Relaxed structures from a DFT study of the etch step (*N)2TiF2 + H2O(g) → (*N)TiF2(OH) + *NH (H2O breaking the Ti-N back bond; once the site has reacted with 1 HF; Ti in place of the reacting Si atom; the site also has a dative bond to *NH2) on β-Si3N4(0001) with 6.0 NH2 and 6.0 NH per nm²

They can include metastable forms, forms that only their symmetry keeps from distorting, and reference structures, such as a clean host or a free molecule. Many lattices were held, and may come from another functional. Learned potentials proposed many of the starting structures, and made any amorphous part.

A slab (2 F, 46 H, 68 N, 1 O, 44 Si and 1 Ti atoms), relaxed in r2SCAN+rVV10 with the first 60 atoms held:
162
Lattice="13.1581 0 0 -6.5791 11.3953 0 0 0 25" pbc="T T F"
H 10.907 0.976 6
H 6.859 1.361 6
H 1.971 1.461 6
H 4.328 4.775 6
H 0.28 5.159 6
H 8.55 5.26 6
H -2.251 8.573 6
H 6.859 8.958 6
H 1.971 9.058 6
H 4.546 1.866 6.36
H -0.657 2.727 6.36
H 9.268 3.005 6.359
H -2.033 5.664 6.36
H 5.922 6.525 6.36
H 2.69 6.803 6.359
H 4.546 9.463 6.36
H -0.657 10.323 6.36
H -3.89 10.602 6.359
N 8.772 0 7.197
Si 10.487 0.212 7.197
Si 7.731 1.378 7.197
Si 1.52 2.207 7.197
N -0.203 2.392 7.197
N 4.609 2.426 7.197
N 8.752 2.779 7.197
N 2.193 3.798 7.197
Si 3.908 4.011 7.197
Si 1.152 5.177 7.197
Si 8.099 6.006 7.197
N -1.97 6.225 7.197
N 6.376 6.19 7.197
N 2.173 6.577 7.197
N -4.386 7.597 7.197
Si -2.672 7.809 7.197
Si 7.731 8.975 7.197
Si 1.52 9.804 7.197
N -0.203 9.989 7.197
N 4.609 10.023 7.197
N -4.406 10.375 7.197
N 4.386 0 8.649
N 10.985 1.02 8.649
N 1.97 1.372 8.649
N 6.782 1.406 8.649
Si 5.059 1.591 8.649
Si -1.152 2.42 8.649
Si 9.251 3.586 8.649
N -2.193 3.798 8.649
N 4.406 4.818 8.649
N 0.203 5.205 8.649
N 8.549 5.171 8.649
Si -1.52 5.39 8.649
Si 5.427 6.218 8.649
Si 2.672 7.384 8.649
N 4.386 7.597 8.649
N -2.173 8.617 8.649
N 1.97 8.969 8.649
N 6.782 9.003 8.649
Si 5.059 9.188 8.649
Si -1.152 10.017 8.649
Si -3.908 11.183 8.649
N 8.774 0.006 10.125
Si 10.493 0.201 10.106
Si 7.737 1.394 10.101
Si 1.509 2.213 10.093
N -0.22 2.407 10.102
N 4.624 2.413 10.092
N 8.764 2.796 10.098
N 2.197 3.8 10.143
Si 3.92 3.996 10.11
Si 1.163 5.186 10.099
Si 8.082 6.004 10.101
N -1.959 6.21 10.097
N 6.358 6.188 10.096
N 2.177 6.594 10.099
N 8.771 7.591 10.129
Si -2.667 7.796 10.101
Si 7.74 8.981 10.101
Si 1.51 9.81 10.098
N -0.214 9.984 10.091
N 4.622 10.012 10.097
N -4.384 10.367 10.09
N 1.98 1.327 11.463
N 6.79 1.427 11.55
Si -1.169 2.413 11.549
N 1.961 8.985 11.55
Si -3.888 11.179 11.542
N 10.987 1.003 11.569
Si 5.069 1.578 11.554
Si 9.242 3.605 11.562
N 4.411 4.794 11.568
N 0.214 5.198 11.556
N 8.542 5.184 11.556
Si -1.505 5.389 11.559
Si 5.412 6.201 11.561
Si 2.668 7.415 11.556
N 4.389 7.599 11.648
N -2.163 8.593 11.555
N 6.807 9.035 11.564
Si 5.084 9.186 11.559
Si -1.148 9.992 11.556
N -2.175 11.376 11.648
N -2.189 3.8 11.671
H 2.165 1.963 12.241
N 4.528 2.424 12.931
N 8.737 2.73 12.939
N 6.435 6.236 12.925
N -0.154 9.991 12.941
N 4.582 10.06 12.94
Si 10.454 0.213 13.034
Si 7.706 1.364 13.015
N -0.237 2.314 13.039
Si 3.908 4.017 13.05
Si 1.185 5.168 12.984
Si 8.122 6.032 13.011
N -2.018 6.238 12.951
N 2.151 6.573 12.954
Si -2.664 7.824 13.025
Si 7.729 8.982 13.034
Si 1.539 9.802 13.019
N -4.397 10.374 12.985
N 8.752 0.003 13.149
H 0.158 1.371 13.054
N -4.372 7.621 13.172
N 2.22 3.856 13.27
H 4.084 1.799 13.602
H 9.473 2.718 13.643
H -2.531 5.621 13.588
H 2.935 6.479 13.605
H 6.072 6.874 13.634
H 4.197 9.426 13.642
H -3.591 10.217 13.602
H -0.497 10.672 13.62
H -0.977 2.337 13.744
H 1.95 0.458 14.099
N 6.709 1.283 14.416
N 4.413 4.912 14.432
H -0.762 5.103 14.421
N 8.695 5.2 14.415
N -2.241 8.743 14.42
N 6.734 8.898 14.439
N 2.129 9.007 14.429
N 10.804 1.036 14.51
N 0.239 4.953 14.451
O 2.049 1.307 14.59
H 6.015 2.003 14.565
H 8.353 4.259 14.563
H 5.397 5.074 14.585
H 1.843 8.056 14.605
H -1.262 8.938 14.58
H 6.083 9.656 14.598
Ti 1.295 2.933 14.756
H 11.691 1.125 14.992
H 10.063 0.967 15.193
H 7.16 1.009 15.278
H 3.933 4.64 15.284
H 0.602 5.465 15.251
H 8.65 5.74 15.269
H -2.706 8.458 15.272
H 7.243 8.687 15.288
H 2.136 9.563 15.274
F -0.226 2.516 15.736
F 2.239 3.677 16.108

A slab (2 F, 46 H, 68 N, 1 O, 44 Si and 1 Ti atoms), relaxed in r2SCAN+rVV10 with the first 60 atoms held:
162
Lattice="13.1581 0 0 -6.5791 11.3953 0 0 0 25" pbc="T T F"
H 10.907 0.976 6
H 6.859 1.361 6
H 1.971 1.461 6
H 4.328 4.775 6
H 0.28 5.159 6
H 8.55 5.26 6
H -2.251 8.573 6
H 6.859 8.958 6
H 1.971 9.058 6
H 4.546 1.866 6.36
H -0.657 2.727 6.36
H 9.269 3.005 6.359
H -2.033 5.664 6.36
H 5.922 6.525 6.36
H 2.689 6.803 6.359
H 4.546 9.463 6.36
H -0.657 10.323 6.36
H -3.89 10.602 6.359
N 8.772 0 7.197
Si 10.487 0.212 7.197
Si 7.731 1.379 7.197
Si 1.52 2.207 7.197
N -0.203 2.392 7.197
N 4.609 2.426 7.197
N 8.752 2.779 7.197
N 2.193 3.798 7.197
Si 3.908 4.011 7.197
Si 1.152 5.177 7.197
Si 8.099 6.006 7.197
N -1.97 6.225 7.197
N 6.376 6.191 7.197
N 2.173 6.577 7.197
N -4.386 7.597 7.197
Si -2.672 7.809 7.197
Si 7.731 8.975 7.197
Si 1.52 9.804 7.197
N -0.203 9.989 7.197
N 4.609 10.023 7.197
N -4.406 10.375 7.197
N 4.386 0 8.649
N 10.985 1.02 8.649
N 1.97 1.372 8.649
N 6.783 1.406 8.649
Si 5.059 1.591 8.649
Si -1.152 2.42 8.649
Si 9.251 3.586 8.649
N -2.193 3.799 8.649
N 4.406 4.818 8.649
N 0.203 5.205 8.649
N 8.549 5.171 8.649
Si -1.52 5.389 8.649
Si 5.427 6.218 8.649
Si 2.672 7.384 8.649
N 4.386 7.597 8.649
N -2.173 8.617 8.649
N 1.97 8.969 8.649
N 6.782 9.003 8.649
Si 5.059 9.188 8.649
Si -1.152 10.017 8.649
Si -3.908 11.183 8.649
N 8.755 0 10.126
Si 10.475 0.199 10.094
Si 7.722 1.393 10.108
Si 1.512 2.217 10.102
N -0.218 2.407 10.104
N 4.622 2.407 10.093
N 8.745 2.796 10.097
Si 1.16 5.192 10.119
Si 8.096 6.004 10.101
N -1.986 6.21 10.075
N 6.387 6.244 10.066
N 2.196 6.575 10.084
N -4.382 7.59 10.137
Si -2.671 7.804 10.096
Si 7.737 8.975 10.1
Si 1.505 9.8 10.098
N -0.215 9.984 10.088
N 4.61 10.015 10.086
N -4.386 10.359 10.082
Si 3.97 4.008 10.164
N 2.221 3.815 10.26
N 10.961 0.993 11.542
N 2.021 1.328 11.453
Si 5.041 1.556 11.546
Si -1.569 5.383 11.532
Si 5.48 6.28 11.536
Si 2.7 7.393 11.528
N -2.168 8.607 11.539
N 1.951 8.939 11.535
Si 5.09 9.209 11.548
Si -3.897 11.154 11.539
N 6.77 1.427 11.571
Si -1.187 2.388 11.568
Si 9.224 3.585 11.572
N 4.634 4.772 11.604
N 8.507 5.169 11.576
N 0.163 5.255 11.558
N 4.402 7.616 11.615
N 6.806 9.051 11.554
Si -1.144 9.987 11.552
N 10.944 3.788 11.656
N -2.18 11.362 11.654
H 2.538 1.907 12.115
N 4.317 2.445 12.848
H 2.307 3.608 12.808
N 8.74 2.667 12.941
N -2.076 6.271 12.883
N 6.462 6.371 12.919
N 2.232 6.461 12.874
N -0.142 9.956 12.93
N 4.596 10.055 12.938
Si 10.477 0.213 13.02
Si 7.72 1.27 13.023
H 0.575 1.766 12.97
N -0.308 2.257 13.011
Si 8.146 6.081 13.02
Si -2.68 7.864 13.011
Si 7.717 9.022 13.038
Si 1.552 9.745 13.011
N -4.43 10.393 12.965
Si 0.947 5.39 13.062
N 2.2 11.328 13.127
Si 4.864 4.061 13.203
N -4.376 7.67 13.174
O 1.715 3.914 13.525
H 3.004 6.27 13.523
H 9.505 2.595 13.619
H -0.275 3.055 13.624
H 7.182 3.581 13.573
H -2.483 5.65 13.586
H 6.11 7.032 13.613
H 4.211 9.416 13.634
H -0.494 10.621 13.621
H 4.309 1.863 13.686
H -3.728 10.425 13.702
N 6.322 3.826 14.056
N 6.711 1.115 14.414
N 8.795 5.308 14.425
N -2.201 8.701 14.433
N 2.135 8.92 14.403
N 6.728 8.933 14.45
N 10.787 1.097 14.467
N 4.007 4.849 14.467
N 0.006 5.507 14.48
H -0.715 6.213 14.486
H 11.73 1.408 14.648
H 1.902 7.95 14.559
H -1.229 8.902 14.612
H 6.111 9.713 14.629
H 8.639 4.347 14.682
H 6.503 4.62 14.653
H 6.298 1.984 14.751
H 7.144 0.607 15.175
H 8.908 5.896 15.238
H 10.315 0.753 15.292
Ti 2.79 3.936 15.253
H -2.717 8.495 15.276
H 7.234 8.675 15.288
H 2.158 9.443 15.267
H 0.493 5.475 15.37
F 3.314 2.244 15.616
F 2.002 4.902 16.568

A slab (2 F, 46 H, 68 N, 1 O, 44 Si and 1 Ti atoms), relaxed in r2SCAN+rVV10 with the first 60 atoms held:
162
Lattice="13.1581 0 0 -6.5791 11.3953 0 0 0 25" pbc="T T F"
H 10.907 0.976 6
H 6.859 1.361 6
H 1.971 1.461 6
H 4.328 4.775 6
H 0.28 5.159 6
H 8.55 5.26 6
H -2.251 8.573 6
H 6.859 8.958 6
H 1.971 9.058 6
H 4.546 1.866 6.36
H -0.657 2.727 6.36
H 9.269 3.005 6.359
H -2.033 5.664 6.36
H 5.922 6.525 6.36
H 2.689 6.803 6.359
H 4.546 9.463 6.36
H -0.657 10.323 6.36
H -3.89 10.602 6.359
N 8.772 0 7.197
Si 10.487 0.212 7.197
Si 7.731 1.379 7.197
Si 1.52 2.207 7.197
N -0.203 2.392 7.197
N 4.609 2.426 7.197
N 8.752 2.779 7.197
N 2.193 3.798 7.197
Si 3.908 4.011 7.197
Si 1.152 5.177 7.197
Si 8.099 6.006 7.197
N -1.97 6.225 7.197
N 6.376 6.191 7.197
N 2.173 6.577 7.197
N -4.386 7.597 7.197
Si -2.672 7.809 7.197
Si 7.731 8.975 7.197
Si 1.52 9.804 7.197
N -0.203 9.989 7.197
N 4.609 10.023 7.197
N -4.406 10.375 7.197
N 4.386 0 8.649
N 10.985 1.02 8.649
N 1.97 1.372 8.649
N 6.783 1.406 8.649
Si 5.059 1.591 8.649
Si -1.152 2.42 8.649
Si 9.251 3.586 8.649
N -2.193 3.799 8.649
N 4.406 4.818 8.649
N 0.203 5.205 8.649
N 8.549 5.171 8.649
Si -1.52 5.389 8.649
Si 5.427 6.218 8.649
Si 2.672 7.384 8.649
N 4.386 7.597 8.649
N -2.173 8.617 8.649
N 1.97 8.969 8.649
N 6.782 9.003 8.649
Si 5.059 9.188 8.649
Si -1.152 10.017 8.649
Si -3.908 11.183 8.649
N 8.752 -0.001 10.125
Si 10.471 0.196 10.093
Si 7.722 1.397 10.112
Si 1.5 2.21 10.087
N -0.226 2.419 10.113
N 4.606 2.404 10.095
N 8.75 2.8 10.103
Si 1.157 5.209 10.097
Si 8.094 6.003 10.103
N -1.992 6.21 10.076
N 6.379 6.23 10.072
N 2.207 6.578 10.088
N 8.77 7.588 10.126
Si -2.677 7.804 10.098
Si 7.739 8.974 10.097
Si 1.504 9.796 10.101
N -0.214 9.98 10.087
N 4.606 10.013 10.088
N -4.364 10.341 10.078
N 2.22 3.818 10.246
Si 3.979 4.013 10.168
N 1.989 1.321 11.433
N 10.951 0.987 11.547
Si 5.024 1.543 11.538
N 0.175 5.267 11.513
Si -1.542 5.398 11.536
Si 5.475 6.273 11.548
N -2.175 8.602 11.542
N 1.944 8.937 11.543
Si -1.154 9.978 11.544
Si -3.903 11.171 11.531
N 6.76 1.429 11.568
Si -1.201 2.379 11.579
Si 9.236 3.601 11.576
N 4.626 4.759 11.634
N 8.516 5.182 11.581
Si 2.69 7.385 11.552
N 4.396 7.615 11.631
N 6.806 9.054 11.551
Si 5.089 9.207 11.551
N -2.189 11.352 11.623
N 10.963 3.797 11.668
H 2.119 3.609 12.024
H 1.421 1.58 12.239
N 4.418 2.373 12.931
N 8.735 2.685 12.936
N -2.007 6.29 12.901
N 6.469 6.389 12.918
N 2.21 6.456 12.902
N -0.157 9.973 12.927
N 4.604 10.07 12.944
Si 10.449 0.213 13.025
Si 7.715 1.293 13.021
N -0.294 2.136 13.004
O 1.807 3.752 12.962
Si 1.028 5.244 12.996
Si 8.159 6.104 13.028
Si -2.658 7.857 13.035
Si 7.719 9.033 13.037
Si 1.535 9.751 13.012
N -4.496 10.458 12.967
N -4.363 7.696 13.143
N 2.18 11.334 13.119
H -0.13 1.195 13.334
Si 4.854 4.048 13.25
H 9.476 2.641 13.639
H 7.194 3.712 13.571
H 2.954 6.276 13.581
H 6.125 7.062 13.604
H -0.526 10.618 13.624
H 4.783 1.782 13.692
H -0.198 2.832 13.728
H -2.292 5.668 13.653
H 4.24 9.431 13.651
H -3.964 10.722 13.79
N 6.336 3.896 14.084
N 6.738 1.176 14.434
N 0.103 5.152 14.41
N 2.115 8.929 14.405
N 10.723 1.071 14.5
Ti 2.86 2.979 14.53
N 3.801 4.448 14.54
N 8.775 5.374 14.458
N -2.153 8.525 14.527
N 6.753 8.932 14.46
H 1.881 7.958 14.554
H -1.197 8.838 14.619
H 6.481 4.671 14.714
H -0.441 5.955 14.689
H 6.133 9.696 14.687
H 11.607 1.417 14.832
H 6.403 2.059 14.821
H 8.631 4.437 14.789
H -2.777 9.113 15.059
H 7.087 0.565 15.159
H 0.488 4.637 15.194
H 9.134 5.992 15.17
H 10.126 0.782 15.263
F 3.604 1.479 15.318
H 7.235 8.593 15.282
H 2.135 9.449 15.271
F 1.376 3.07 15.607
